Relaxed point defects in RbScTe2 (R-3m)

Each is one defect in a periodic cell, named by the atoms that it adds and removes. Nearby atoms may have rearranged, and its site needn't be the most stable one. Unless it was free, the lattice is the bulk crystal's, which may come from another functional.

Sc in place of one Te atom (Rb12Sc13Te23, charge +1, atomic moments summing to 1.6 μB), relaxed in r2SCAN+rVV10:
48
Lattice="-8.6037 2.4837 -8.3871 -2.1509 -8.6929 -8.3871 -10.7547 1.2418 8.3871" pbc="T T T"
Rb -10.759 -6.211 -16.73
Te -12.803 -5.026 -13.996
Sc -10.743 -3.277 -12.64
Sc -10.753 -6.205 -11.995
Te -6.402 -6.223 -10.912
Te -12.905 -2.433 -10.942
Te -8.585 -2.434 -10.915
Rb -12.892 -4.964 -8.409
Rb -8.651 -4.995 -8.406
Rb -4.284 -4.997 -8.322
Rb -17.283 -4.934 -8.338
Rb -10.714 -1.191 -8.331
Rb -6.467 -1.212 -8.321
Te -13.101 -0.11 -5.918
Te -8.588 -7.458 -5.801
Te -15.096 -3.752 -5.784
Te -10.752 -3.706 -5.801
Te -6.458 -3.729 -5.794
Te -19.448 -3.778 -5.614
Te -8.604 0.119 -5.61
Sc -11.147 1.013 -4.263
Sc -14.991 -6.221 -4.181
Sc -10.744 -6.202 -4.205
Sc -6.467 -6.198 -4.173
Sc -12.949 -2.535 -4.186
Sc -8.599 -2.501 -4.173
Sc -4.284 -2.474 -4.179
Sc -6.064 1.026 -4.249
Sc -15.124 1.231 -4.182
Sc -17.207 -2.487 -4.133
Te -12.896 -4.974 -2.566
Te -8.622 -4.977 -2.585
Te -10.761 -1.311 -2.562
Te -15.068 -1.249 -2.55
Te -2.134 -1.237 -2.571
Te -17.21 2.499 -2.565
Te -12.965 2.512 -2.564
Te -6.405 -1.271 -2.549
Rb -12.808 0.06 -0.114
Rb -6.563 -3.794 -0.031
Rb -8.595 0.009 -0.023
Rb -10.761 -3.81 0.051
Rb -4.237 0.011 0.057
Te -12.869 -2.287 2.458
Te -14.871 1.176 2.463
Te -8.639 -2.508 2.602
Te -10.709 1.269 2.572
Sc -10.727 -1.182 4.202

Sc in place of one Te atom (Rb12Sc13Te23, charge +3), loosely relaxed in r2SCAN+rVV10:
48
Lattice="-8.6037 2.4837 -8.3871 -2.1509 -8.6929 -8.3871 -10.7547 1.2418 8.3871" pbc="T T T"
Sc -10.407 -3.067 -12.643
Sc -11.739 -5.64 -12.334
Te -12.74 -2.711 -11.04
Te -6.428 -6.254 -10.874
Te -8.458 -2.348 -10.802
Rb -15.111 -1.408 -8.489
Rb -17.187 -4.986 -8.368
Rb -8.548 -4.957 -8.332
Rb -10.692 -1.191 -8.306
Rb -8.586 2.438 -8.348
Rb -12.939 -4.881 -8.231
Rb -6.428 -1.116 -8.245
Te -4.454 -7.303 -6.123
Te -13.15 -0.219 -5.953
Te -8.615 -7.486 -5.825
Te -10.727 -3.702 -5.779
Te -6.434 -3.646 -5.779
Te -15.167 -3.778 -5.736
Te -19.565 -3.838 -5.446
Te -8.638 0.235 -5.436
Sc -6.47 -6.17 -4.322
Sc -10.719 -6.212 -4.199
Sc -12.999 -2.637 -4.167
Sc -4.22 -2.532 -4.169
Sc -11.189 0.617 -4.236
Sc -6.083 1.024 -4.19
Sc -15.089 1.22 -4.242
Sc -14.97 -6.236 -4.109
Sc -8.604 -2.552 -4.122
Sc -17.184 -2.473 -4.059
Te -12.616 2.538 -2.686
Te -8.569 -5.037 -2.601
Te -6.411 -1.309 -2.558
Te -2.112 -1.277 -2.55
Te -15.037 -1.183 -2.566
Te -17.101 2.513 -2.557
Te -12.877 -5.024 -2.535
Te -10.795 -1.489 -2.442
Rb -12.844 0.162 -0.118
Rb -14.994 -3.53 -0.046
Rb -8.623 -0.101 0.015
Rb -4.359 -0.126 -0.026
Rb -10.747 -3.979 0.131
Te -12.817 -2.178 2.433
Te -8.625 -2.547 2.616
Te -14.897 1.195 2.575
Te -10.704 1.289 2.587
Sc -10.642 -1.103 4.23

Sc in place of one Te atom (Rb12Sc13Te23, charge +5), relaxed in r2SCAN+rVV10:
48
Lattice="-8.6037 2.4837 -8.3871 -2.1509 -8.6929 -8.3871 -10.7547 1.2418 8.3871" pbc="T T T"
Te -12.86 -4.98 -13.959
Sc -10.78 -6.213 -12.828
Sc -10.709 -3.031 -12.602
Te -6.414 -6.199 -10.901
Te -12.908 -2.486 -10.942
Te -8.582 -2.446 -10.901
Rb -17.237 -4.964 -8.33
Rb -8.59 -4.955 -8.313
Rb -12.948 -4.912 -8.304
Rb -4.285 -4.945 -8.339
Rb -10.748 -1.196 -8.348
Rb -6.433 -1.228 -8.339
Te -13.189 -0.156 -5.917
Te -8.587 -7.455 -5.775
Te -10.755 -3.699 -5.778
Te -15.113 -3.739 -5.745
Te -6.443 -3.713 -5.732
Te -8.599 0.059 -5.571
Te -19.41 -3.746 -5.519
Sc -11.375 0.89 -4.271
Sc -10.766 -6.209 -4.2
Sc -12.965 -2.597 -4.159
Sc -5.838 0.948 -4.217
Sc -15.19 1.254 -4.157
Sc -14.914 -6.197 -4.129
Sc -6.61 -6.137 -4.121
Sc -8.625 -2.647 -4.122
Sc -4.293 -2.469 -4.113
Sc -17.063 -2.394 -4.046
Te -10.742 -1.266 -2.586
Te -6.463 -1.229 -2.554
Te -2.138 -1.226 -2.564
Te -12.923 2.517 -2.586
Te -12.868 -4.961 -2.525
Te -8.677 -5.003 -2.511
Te -15.006 -1.207 -2.508
Te -17.189 2.523 -2.522
Rb -12.771 0.084 -0.11
Rb -6.596 -3.798 -0.032
Rb -4.268 -0.004 0.04
Rb -10.774 -3.741 0.057
Rb -8.587 -0.05 0.084
Te -12.875 -2.195 2.493
Te -14.799 1.136 2.493
Te -8.651 -2.513 2.644
Te -10.713 1.275 2.59
Sc -10.679 -1.11 4.26
Rb -10.758 1.249 8.329

Sc in place of one Te atom (Rb12Sc13Te23, charge -1), relaxed in r2SCAN+rVV10:
48
Lattice="-8.6037 2.4837 -8.3871 -2.1509 -8.6929 -8.3871 -10.7547 1.2418 8.3871" pbc="T T T"
Rb -10.749 -6.199 -16.734
Te -12.796 -5.002 -13.977
Sc -10.792 -3.245 -12.606
Sc -10.656 -6.139 -12.07
Te -6.412 -6.212 -10.89
Te -12.939 -2.409 -10.903
Te -8.591 -2.437 -10.892
Rb -12.891 -4.958 -8.408
Rb -8.632 -4.976 -8.378
Rb -4.287 -4.978 -8.315
Rb -17.28 -4.923 -8.33
Rb -10.716 -1.181 -8.316
Rb -6.462 -1.208 -8.316
Te -13.087 -0.097 -5.878
Te -8.599 -7.456 -5.802
Te -15.083 -3.744 -5.792
Te -10.762 -3.708 -5.803
Te -6.477 -3.726 -5.792
Te -19.426 -3.757 -5.597
Te -8.581 0.133 -5.598
Sc -11.117 1.036 -4.26
Sc -15.016 -6.208 -4.185
Sc -10.742 -6.195 -4.186
Sc -6.464 -6.196 -4.163
Sc -12.951 -2.537 -4.174
Sc -8.609 -2.478 -4.164
Sc -4.279 -2.466 -4.17
Sc -6.068 0.977 -4.215
Sc -15.134 1.239 -4.17
Sc -17.214 -2.485 -4.141
Te -8.621 -4.966 -2.561
Te -10.765 -1.302 -2.552
Te -2.128 -1.221 -2.557
Te -12.965 2.519 -2.558
Te -12.902 -4.97 -2.547
Te -6.41 -1.302 -2.513
Te -15.072 -1.247 -2.535
Te -17.218 2.504 -2.544
Rb -12.817 0.061 -0.114
Rb -6.566 -3.788 0
Rb -8.597 0.012 -0.019
Rb -10.758 -3.797 0.056
Rb -4.236 0.016 0.071
Te -12.872 -2.279 2.438
Te -14.874 1.182 2.442
Te -8.638 -2.494 2.595
Te -10.715 1.271 2.57
Sc -10.737 -1.197 4.204

Sc in place of one Te atom (Rb12Sc13Te23, charge +2, atomic moments summing to 1.8 μB), loosely relaxed in r2SCAN+rVV10:
48
Lattice="-8.6037 2.4837 -8.3871 -2.1509 -8.6929 -8.3871 -10.7547 1.2418 8.3871" pbc="T T T"
Rb -10.758 -6.209 -16.732
Te -12.817 -5.018 -14.006
Sc -10.734 -3.217 -12.621
Sc -10.757 -6.209 -12.294
Te -6.393 -6.221 -10.903
Te -12.907 -2.434 -10.926
Te -8.582 -2.429 -10.903
Rb -8.62 -4.978 -8.386
Rb -12.922 -4.944 -8.384
Rb -4.279 -4.987 -8.32
Rb -17.279 -4.943 -8.336
Rb -10.722 -1.182 -8.331
Rb -6.458 -1.212 -8.32
Te -13.117 -0.121 -5.918
Te -8.587 -7.453 -5.8
Te -15.103 -3.751 -5.779
Te -10.746 -3.707 -5.803
Te -6.454 -3.727 -5.781
Te -19.438 -3.771 -5.614
Te -8.603 0.099 -5.616
Sc -11.204 0.981 -4.255
Sc -14.969 -6.219 -4.172
Sc -10.753 -6.204 -4.21
Sc -6.488 -6.186 -4.159
Sc -12.955 -2.554 -4.185
Sc -8.599 -2.53 -4.157
Sc -4.283 -2.475 -4.168
Sc -6.005 1.005 -4.232
Sc -15.143 1.233 -4.181
Sc -17.183 -2.47 -4.114
Te -12.892 -4.974 -2.557
Te -8.634 -4.989 -2.573
Te -10.761 -1.309 -2.559
Te -2.13 -1.233 -2.57
Te -17.209 2.503 -2.56
Te -12.966 2.511 -2.56
Te -6.408 -1.27 -2.537
Te -15.061 -1.247 -2.544
Rb -12.809 0.058 -0.112
Rb -6.574 -3.799 -0.029
Rb -8.593 -0.026 0.001
Rb -10.767 -3.801 0.051
Rb -4.234 0.001 0.058
Te -12.872 -2.273 2.467
Te -14.859 1.166 2.471
Te -8.645 -2.512 2.608
Te -10.711 1.267 2.561
Sc -10.717 -1.165 4.212

Sc in place of one Te atom (Rb12Sc13Te23, charge +4, atomic moments summing to 0.7 μB), loosely relaxed in r2SCAN+rVV10:
48
Lattice="-8.6037 2.4837 -8.3871 -2.1509 -8.6929 -8.3871 -10.7547 1.2418 8.3871" pbc="T T T"
Te -8.891 -5.107 -13.732
Sc -10.454 -2.983 -12.711
Sc -11.805 -5.674 -12.437
Te -12.719 -2.705 -11.049
Te -6.4 -6.237 -10.846
Te -8.495 -2.324 -10.841
Rb -15.126 -1.409 -8.486
Rb -17.119 -5.049 -8.421
Rb -8.544 -4.942 -8.339
Rb -10.691 -1.204 -8.307
Rb -6.465 -1.099 -8.268
Rb -8.576 2.386 -8.338
Rb -12.908 -4.85 -8.207
Te -4.345 -7.061 -6.18
Te -13.151 -0.261 -5.954
Te -8.572 -7.489 -5.84
Te -6.444 -3.596 -5.774
Te -15.205 -3.796 -5.74
Te -10.71 -3.701 -5.749
Te -8.7 0.294 -5.31
Sc -6.454 -6.126 -4.364
Sc -15.144 1.196 -4.325
Sc -10.705 -6.227 -4.209
Sc -13.036 -2.718 -4.163
Sc -4.235 -2.463 -4.172
Sc -14.984 -6.251 -4.114
Sc -8.6 -2.594 -4.058
Sc -11.246 0.377 -4.149
Sc -6.072 1.038 -4.111
Sc -17.199 -2.466 -4.045
Te -12.419 2.522 -2.764
Te -8.542 -5.081 -2.595
Te -2.108 -1.279 -2.553
Te -15.042 -1.138 -2.614
Te -17.08 2.505 -2.572
Te -12.885 -5.079 -2.531
Te -6.399 -1.307 -2.51
Te -10.831 -1.638 -2.346
Rb -14.969 -3.403 -0.116
Rb -12.859 0.227 -0.136
Rb -8.637 -0.094 0.007
Rb -4.276 -0.109 0.033
Rb -10.767 -4.108 0.182
Te -12.804 -2.102 2.413
Te -8.656 -2.561 2.582
Te -14.945 1.214 2.573
Te -10.703 1.309 2.577
Sc -10.634 -1.07 4.22

Sc in place of one Rb atom (Rb11Sc13Te24, charge +2), relaxed in r2SCAN+rVV10:
48
Lattice="-8.6037 2.4837 -8.3871 -2.1509 -8.6929 -8.3871 -10.7547 1.2418 8.3871" pbc="T T T"
Sc -10.765 -6.218 -15.721
Sc -10.752 -3.659 -12.548
Te -10.761 -6.214 -11.052
Te -6.471 -6.166 -11.032
Te -12.937 -2.515 -11.042
Te -8.575 -2.522 -11.027
Rb -10.796 -1.298 -8.455
Rb -17.156 -4.995 -8.421
Rb -12.893 -4.978 -8.415
Rb -8.625 -4.981 -8.418
Te -4.24 -7.505 -5.955
Te -19.449 -3.777 -5.971
Te -8.621 0.077 -5.954
Te -8.615 -7.453 -5.818
Te -15.05 -3.732 -5.815
Te -10.759 -3.738 -5.817
Te -6.448 -3.724 -5.833
Te -12.919 -0.006 -5.808
Sc -15.038 -6.221 -4.181
Sc -10.804 -6.24 -4.186
Sc -6.553 -6.158 -4.211
Sc -8.607 -2.601 -4.208
Sc -12.89 -2.53 -4.2
Sc -4.253 -2.458 -4.191
Sc -17.066 -2.404 -4.171
Sc -10.829 1.199 -4.173
Sc -6.393 1.21 -4.164
Sc -15.088 1.276 -4.196
Te -6.492 -1.252 -2.655
Te -8.616 -4.979 -2.582
Te -15.005 -1.213 -2.585
Te -10.717 -1.248 -2.647
Te -12.892 2.519 -2.646
Te -12.905 -5.049 -2.503
Te -2.082 -1.201 -2.497
Te -17.277 2.522 -2.502
Rb -15.069 -3.695 -0.055
Rb -17.188 -0.027 -0.053
Rb -4.37 -0.007 -0.07
Rb -10.755 -3.667 -0.033
Rb -6.442 -3.721 -0.017
Rb -12.866 0.022 -0.021
Rb -8.607 0.016 -0.028
Te -12.907 -2.476 2.575
Te -8.607 -2.474 2.576
Te -15.047 1.233 2.575
Te -10.76 1.241 2.577
Sc -10.757 -1.22 4.208

Sc in place of one Rb atom (Rb11Sc13Te24, charge +1, atomic moments summing to 0.7 μB), loosely relaxed in r2SCAN+rVV10:
48
Lattice="-8.6037 2.4837 -8.3871 -2.1509 -8.6929 -8.3871 -10.7547 1.2418 8.3871" pbc="T T T"
Sc -10.751 -6.158 -15.635
Sc -10.756 -3.732 -12.64
Te -10.757 -6.221 -11.046
Te -6.467 -6.179 -11.021
Te -12.908 -2.497 -11.03
Te -8.607 -2.511 -11.023
Rb -17.17 -4.996 -8.423
Rb -12.892 -4.966 -8.415
Rb -8.622 -4.975 -8.418
Rb -10.778 -1.257 -8.445
Te -4.335 -7.479 -5.918
Te -19.335 -3.747 -5.916
Te -8.62 0.061 -5.915
Te -8.617 -7.453 -5.816
Te -15.047 -3.735 -5.808
Te -10.756 -3.734 -5.814
Te -6.449 -3.717 -5.836
Te -12.925 -0.01 -5.805
Sc -15.041 -6.226 -4.19
Sc -10.787 -6.24 -4.195
Sc -6.5 -6.166 -4.222
Sc -8.602 -2.583 -4.209
Sc -12.906 -2.527 -4.196
Sc -4.252 -2.473 -4.19
Sc -17.135 -2.426 -4.19
Sc -10.822 1.214 -4.181
Sc -6.393 1.213 -4.176
Sc -15.091 1.269 -4.198
Te -8.605 -4.978 -2.595
Te -6.479 -1.255 -2.645
Te -15.034 -1.225 -2.593
Te -10.724 -1.246 -2.643
Te -12.9 2.516 -2.636
Te -12.906 -5.047 -2.518
Te -2.094 -1.208 -2.528
Te -17.266 2.519 -2.53
Rb -15.066 -3.708 -0.053
Rb -17.208 0.003 -0.053
Rb -4.347 -0.019 -0.058
Rb -10.748 -3.688 -0.042
Rb -6.437 -3.725 -0.017
Rb -12.882 0.014 -0.026
Rb -8.605 0.011 -0.026
Te -12.906 -2.481 2.557
Te -8.612 -2.475 2.57
Te -15.047 1.23 2.568
Te -10.762 1.24 2.571
Sc -10.762 -1.232 4.203

Te in place of one Sc atom (Rb23Sc22Te47, charge +1), relaxed in r2SCAN+rVV10:
92
Lattice="10.7547 11.1766 0 12.9056 -2.4837 8.3871 12.9056 -4.9674 -8.3871" pbc="T T T"
Rb 12.904 -4.955 -8.38
Te 10.753 -3.726 -5.802
Te 15.057 -3.721 -5.804
Te 12.904 0.003 -5.802
Te 17.204 0.003 -5.805
Te 21.508 0.003 -5.799
Te 19.356 3.721 -5.8
Te 23.656 3.727 -5.807
Sc 8.616 -2.488 -4.199
Sc 12.907 -2.486 -4.2
Sc 17.211 -2.48 -4.205
Sc 21.508 -2.469 -4.197
Sc 10.754 1.227 -4.206
Sc 15.055 1.228 -4.202
Sc 19.353 1.237 -4.195
Sc 23.654 1.247 -4.198
Sc 17.217 4.956 -4.192
Sc 21.51 4.965 -4.196
Sc 25.804 4.971 -4.203
Te 17.206 -4.965 -2.601
Te 21.496 -4.966 -2.583
Te 6.459 -1.232 -2.581
Te 10.75 -1.246 -2.594
Te 15.058 -1.246 -2.598
Te 19.357 -1.245 -2.594
Te 23.66 -1.244 -2.598
Te 8.605 2.474 -2.581
Te 12.892 2.479 -2.578
Te 17.193 2.478 -2.599
Te 21.506 2.482 -2.595
Te 25.809 2.487 -2.598
Te 30.109 2.488 -2.586
Te 15.063 6.205 -2.596
Te 19.356 6.212 -2.595
Te 23.661 6.209 -2.59
Rb 15.062 -3.723 -0.013
Rb 19.353 -3.715 -0.006
Rb 23.664 -3.719 -0.002
Rb 27.961 -3.716 -0.002
Rb 4.327 0.015 0.034
Rb 8.61 -0.008 0.005
Rb 12.914 -0.001 -0.041
Rb 17.205 -0.005 -0.021
Rb 21.508 -0.011 -0.013
Rb 25.806 -0.004 -0.012
Rb 30.113 -0.012 -0.007
Rb 6.455 3.73 0.009
Rb 10.746 3.722 0.03
Rb 15.051 3.733 -0.017
Rb 19.335 3.71 -0.048
Rb 23.657 3.716 -0.015
Rb 27.97 3.72 -0.038
Rb 32.25 3.73 0.027
Rb 8.589 7.443 0.013
Rb 12.912 7.446 0.005
Rb 17.208 7.451 -0.007
Rb 21.503 7.452 -0.015
Te 17.21 -2.479 2.586
Te 21.507 -2.488 2.586
Te 12.903 -2.432 2.586
Te 6.465 1.245 2.588
Te 10.768 1.246 2.567
Te 19.349 1.246 2.568
Te 23.66 1.23 2.578
Te 27.972 1.239 2.568
Te 15.054 1.253 2.565
Te 21.461 4.939 2.59
Te 25.852 4.945 2.581
Te 12.905 4.971 2.583
Te 17.203 4.959 2.569
Te 30.11 4.961 2.574
Te 15.054 8.688 2.583
Te 19.351 8.695 2.584
Sc 6.438 -1.235 4.178
Sc 10.713 -1.178 4.194
Sc 15.09 -1.169 4.185
Sc 19.366 -1.244 4.179
Sc 21.478 2.415 4.185
Sc 25.853 2.419 4.176
Sc 12.904 2.499 4.193
Sc 17.199 2.49 4.192
Sc 15.039 6.212 4.186
Sc 19.282 6.211 4.189
Te 23.66 6.21 4.187
Sc 28.037 6.21 4.191
Te 12.904 0.011 5.795
Te 17.217 0.001 5.802
Te 15.055 3.729 5.787
Te 19.355 3.718 5.789
Te 23.669 3.667 5.783
Te 21.463 7.48 5.79
Te 25.861 7.485 5.783

One Rb vacancy (Rb22Sc23Te46, charge -1), relaxed in r2SCAN+rVV10:
91
Lattice="10.7547 11.1766 0 12.9056 -2.4837 8.3871 12.9056 -4.9674 -8.3871" pbc="T T T"
Te 15.017 -3.752 -5.766
Te 10.786 -3.745 -5.755
Te 12.905 -0.006 -5.786
Te 17.184 -0.014 -5.812
Te 21.509 0.025 -5.815
Te 19.351 3.725 -5.785
Te 23.66 3.761 -5.754
Sc 8.625 -2.497 -4.191
Sc 12.906 -2.501 -4.173
Sc 17.172 -2.505 -4.203
Sc 21.506 -2.478 -4.219
Sc 10.76 1.235 -4.187
Sc 15.053 1.235 -4.191
Sc 19.345 1.234 -4.2
Sc 23.662 1.264 -4.187
Sc 17.198 4.978 -4.189
Sc 21.517 4.969 -4.174
Sc 25.8 4.971 -4.17
Te 17.223 -4.972 -2.575
Te 21.517 -4.959 -2.611
Te 19.351 -1.253 -2.605
Te 23.66 -1.263 -2.592
Te 6.441 -1.235 -2.585
Te 10.752 -1.232 -2.567
Te 15.06 -1.232 -2.57
Te 8.609 2.49 -2.59
Te 12.907 2.494 -2.587
Te 17.197 2.486 -2.588
Te 21.491 2.466 -2.572
Te 25.823 2.471 -2.559
Te 30.144 2.49 -2.573
Te 15.038 6.226 -2.581
Te 19.34 6.208 -2.569
Te 23.657 6.207 -2.541
Rb 23.739 -3.856 -0.007
Rb 27.897 -3.855 -0.002
Rb 15.078 -3.726 -0.004
Rb 19.391 -3.739 -0.009
Rb 4.164 -0.007 0.001
Rb 8.578 0.007 -0.003
Rb 12.913 0.017 -0.003
Rb 17.225 0.005 -0.005
Rb 21.52 -0.034 -0.006
Rb 25.811 -0.029 0.004
Rb 30.121 -0.007 0.006
Rb 6.449 3.735 -0.006
Rb 19.347 3.724 0.004
Rb 23.658 3.71 0.002
Rb 27.993 3.72 0.003
Rb 32.407 3.735 -0.001
Rb 10.761 3.757 -0.005
Rb 15.051 3.762 0.005
Rb 17.182 7.467 0.008
Rb 21.494 7.454 0.003
Rb 8.675 7.582 0.001
Rb 12.832 7.583 0.006
Te 12.914 -2.479 2.54
Te 17.231 -2.48 2.569
Te 21.534 -2.498 2.581
Te 6.428 1.237 2.572
Te 19.375 1.243 2.588
Te 23.664 1.234 2.587
Te 27.961 1.237 2.59
Te 10.75 1.257 2.559
Te 15.08 1.261 2.572
Te 12.911 4.99 2.592
Te 17.221 4.98 2.605
Te 21.512 4.959 2.569
Te 25.819 4.96 2.567
Te 30.13 4.963 2.584
Te 15.054 8.686 2.611
Te 19.349 8.698 2.574
Sc 6.456 -1.242 4.193
Sc 10.772 -1.244 4.169
Sc 15.055 -1.242 4.174
Sc 19.372 -1.249 4.188
Sc 12.91 2.463 4.187
Sc 17.227 2.493 4.199
Sc 21.519 2.493 4.191
Sc 25.811 2.492 4.187
Sc 15.066 6.204 4.218
Sc 19.401 6.233 4.203
Sc 23.666 6.229 4.172
Sc 27.946 6.225 4.19
Te 12.91 -0.035 5.754
Te 17.22 0.002 5.785
Te 15.063 3.702 5.813
Te 19.386 3.742 5.811
Te 23.667 3.733 5.786
Te 21.556 7.48 5.766
Te 25.786 7.473 5.755
